Relaxed point defects in Cu2CdSiTe2S2 (C2)

Each is one defect in a periodic cell, named by the atoms that it adds and removes. Nearby atoms may have rearranged, and its site needn't be the most stable one. Unless it was free, the lattice is the bulk crystal's, which may come from another functional.

One interstitial Cu atom (Cd6Cu13S12Si6Te12, charge +1), relaxed in r2SCAN:
49
Lattice="3.6208 -8.7035 5.2035 3.6208 8.7035 5.2035 -5.0415 0 10.4357" pbc="T T T"
S 0.526 1.361 2.078
Cu 1.298 -2.913 3.652
Cu 1.233 2.849 3.657
Te -0.448 -1.213 4.494
Cd 3.622 -0.147 5.234
Cd 3.596 5.694 5.306
Te 1.561 -4.135 5.924
Te 1.579 1.645 5.924
Cu -0.218 -0.002 6.781
S 4.17 -1.556 7.323
S -1.981 1.41 7.302
S 4.157 4.249 7.336
Si 2.362 -8.452 7.811
Si 2.359 -2.658 7.81
Si 2.356 3.132 7.804
S 0.55 -1.552 8.296
S 0.559 4.248 8.295
Cu -1.299 -2.92 8.796
Cu 4.93 -0.003 8.843
Cu -1.221 2.895 8.867
Te 3.16 -4.127 9.698
Te -2.991 -1.172 9.721
Te 3.142 1.658 9.69
Cd 1.13 5.699 10.314
Cd 1.088 -5.877 10.412
Cd 1.096 -0.148 10.386
Te -0.98 -4.115 11.121
Te 5.17 -1.22 11.129
Te -0.974 1.625 11.123
Cu 3.418 -2.916 11.976
Cu 3.487 2.837 11.966
Cu -2.713 0.014 12.117
S 1.627 -1.553 12.493
S 1.61 4.202 12.467
Si -0.159 -8.359 13.03
Si -0.162 -2.653 13.026
Si -0.161 3.045 13.026
Cu -0.155 5.839 13.037
S 4.195 1.355 13.548
S -1.951 -1.554 13.568
S -1.931 4.205 13.585
Cu 2.384 0.019 13.945
Te 0.663 -4.11 14.931
Te 0.654 1.637 14.938
Cd -1.406 -5.879 15.642
Te 2.677 -1.173 16.34
Cu 0.896 2.898 17.197
Cu 0.974 -2.916 17.254
S 1.655 1.403 18.754

Cu in place of one S atom (Cd6Cu13S11Si6Te12, charge -2, atomic moments summing to 0.5 μB), loosely relaxed in r2SCAN:
48
Lattice="3.6208 -8.7035 5.2035 3.6208 8.7035 5.2035 -5.0415 0 10.4357" pbc="T T T"
Cu 0.134 0.737 2.843
Cu 1.76 2.488 3.275
Cu 1.384 -2.917 3.71
Te -0.346 -1.188 4.427
Cd 3.457 -0.154 5.131
Cd 3.62 5.788 5.254
Te 1.759 -4.208 5.899
Te 1.499 1.727 5.871
Cd 3.998 -6.253 6.091
Cu -0.163 -0.12 6.752
S 4.132 -1.539 7.219
S -1.957 1.321 7.299
S 4.182 4.309 7.304
Si 2.364 -2.684 7.784
Si 2.378 3.184 7.762
S 0.588 4.284 8.316
S 0.611 -1.542 8.377
Cu 5.007 -0.063 8.751
Cu -1.203 2.905 8.821
Cu -1.264 -2.807 8.975
Te 3.218 -4.312 9.542
Te 3.268 1.73 9.628
Te -2.997 -1.067 9.871
Cd 1.115 -6.031 10.338
Cd 1.211 5.82 10.325
Cd 1.336 -0.148 10.438
Te 5.016 -1.329 11.03
Te -0.915 -4.203 11.131
Te -0.701 1.706 11.105
Cu 3.339 -3.104 11.851
Cu 3.451 3.002 11.957
Cu -2.749 0.538 12.125
Si 5.376 0.962 12.175
S 1.618 -1.666 12.528
S 1.668 4.419 12.53
Si -0.193 -2.733 13.041
Si -0.065 3.228 13.025
Si -0.175 -8.415 13.068
S -1.938 -1.523 13.423
S -1.866 4.305 13.54
S 3.75 1.37 13.557
Cu 2.123 -0.119 14.112
Te 0.56 -4.246 14.929
Te 0.503 1.702 14.976
Te 2.688 -1.253 16.388
Cu 0.894 -2.935 17.155
Cu 0.919 2.882 17.297
S 1.727 1.403 18.855

Cd in place of one S atom (Cd7Cu12S11Si6Te12, charge -4), loosely relaxed in r2SCAN:
48
Lattice="3.6208 -8.7035 5.2035 3.6208 8.7035 5.2035 -5.0415 0 10.4357" pbc="T T T"
Cd 0.763 1.251 2.294
Cu 1.322 3.616 3.442
Cu 1.388 -2.898 3.684
Cd 2.804 0.603 4.078
Te -0.701 -1.521 4.434
Te 0.632 1.855 5.35
Cd 3.743 5.672 5.493
Te 1.492 -4.01 5.995
Cd 4.002 -5.184 6.186
Cu -0.412 -0.217 6.61
S 4.02 -1.279 7.087
S -2.091 1.207 7.336
S 4.352 4.225 7.428
Si 2.546 2.828 7.539
Si 2.299 -2.359 7.733
S 0.653 4.035 8.217
S 0.484 -1.349 8.345
Cu -1.121 2.691 8.733
Cu 4.935 -0.066 8.827
Cu -1.159 -2.9 8.958
Te 2.978 -3.792 9.635
Te -2.941 -1.255 9.818
Te 3.338 1.729 9.808
Cd 1.415 -6.154 10.215
Cd 1.369 -0.088 10.434
Cd 0.956 5.367 10.358
Te -0.725 -4.382 11.066
Te 5.14 -1.395 11.1
Te -0.698 1.689 11.14
Cu -2.277 -0.148 11.994
Cu 3.414 -3 12.14
Cu 3.493 2.829 12.129
S 1.664 -1.563 12.538
S 1.727 4.242 12.614
Si -0.001 -2.865 12.962
Si 5.788 0.143 13.014
Si -0.257 -8.509 13.133
Si -0.057 3.161 13.115
S -1.75 -1.83 13.469
S 3.907 1.129 13.61
S -1.687 4.488 13.608
Cu 2.097 -0.116 14.27
Te 0.87 -4.208 14.85
Te 0.361 1.604 15.071
Te 2.656 -1.358 16.46
Cu 0.644 -2.843 17.268
Cu 1.041 2.834 17.302
S 1.702 1.344 18.909

Si in place of one Cd atom (Cd5Cu12S12Si7Te12, charge +1, atomic moments summing to 0.7 μB), loosely relaxed in r2SCAN:
48
Lattice="3.6208 -8.7035 5.2035 3.6208 8.7035 5.2035 -5.0415 0 10.4357" pbc="T T T"
S 0.51 1.39 2.075
Cu 1.331 -2.943 3.647
Cu 1.327 2.895 3.598
Te -0.441 -1.246 4.497
Te 1.714 -4.265 5.851
Te 1.551 1.674 5.906
Cu -0.203 -0.012 6.772
S 4.18 -1.526 7.294
S -1.987 1.361 7.326
S 4.121 4.267 7.303
Si 2.339 -8.479 7.809
Si 2.42 -2.674 7.799
Si 2.328 3.153 7.806
S 0.6 -1.588 8.252
S 0.538 4.271 8.329
Cu 4.94 0.01 8.847
Cu -1.185 -2.924 8.858
Cu -1.245 2.896 8.882
Te 3.174 -4.146 9.697
Te -2.968 -1.24 9.722
Te 3.14 1.664 9.685
Cd 1.103 -5.927 10.423
Cd 1.095 -0.164 10.4
Cd 1.094 5.683 10.431
Te -0.962 -4.145 11.149
Te 5.18 -1.246 11.12
Te -0.944 1.654 11.151
Cu 3.392 -2.918 11.987
Cu -2.749 0.004 12
Cu 3.452 2.889 11.965
S 1.666 4.263 12.518
S 1.613 -1.554 12.557
Si -0.198 -2.641 13.023
Si -0.128 3.145 13.029
Si -0.144 -8.451 13.059
S -1.968 -1.517 13.549
S 4.19 1.352 13.529
S -1.919 4.264 13.531
Cu 2.399 -0.01 14.07
Te 0.654 1.682 14.936
Te 0.54 -4.191 14.95
Si -1.349 -5.998 15.648
Cd -1.416 -0.087 15.641
Cd -1.418 5.682 15.633
Te 2.652 -1.215 16.364
Cu 0.895 -2.931 17.19
Cu 0.876 2.897 17.252
S 1.673 1.426 18.816
